Relaxed crystal structures

Ru2Si (Pnma), relaxed in r2SCAN:
{"group": "Pnma", "cell": {"a": 5.262, "b": 4.004, "c": 7.395}, "sites": [["Ru", "4c", 0.0142, 0.25, 0.2124], ["Ru", "4c", 0.1671, 0.25, 0.5651], ["Si", "4c", 0.2001, 0.25, 0.9022]]}

CrSi (P213), no spin, relaxed in r2SCAN:
{"group": "P2_13", "cell": {"a": 4.557}, "sites": [["Cr", "4a", 0.1128, 0.1128, 0.1128], ["Si", "4a", 0.4018, 0.4018, 0.4018]]}

Cu7Si (Fm-3m), relaxed in r2SCAN:
{"group": "Fm-3m", "cell": {"a": 7.167}, "sites": [["Cu", "4a", 0, 0, 0], ["Cu", "24d", 0, 0.25, 0.25], ["Si", "4b", 0.5, 0.5, 0.5]]}

Cu7Si (P-6m2), relaxed in r2SCAN:
{"group": "P-6m2", "cell": {"a": 5.06, "c": 4.146}, "sites": [["Si", "1a", 0, 0, 0], ["Cu", "3j", 0.5, 0.5, 0], ["Cu", "1f", "2/3", "1/3", 0.5], ["Cu", "3k", 0.1655, 0.8345, 0.5]]}
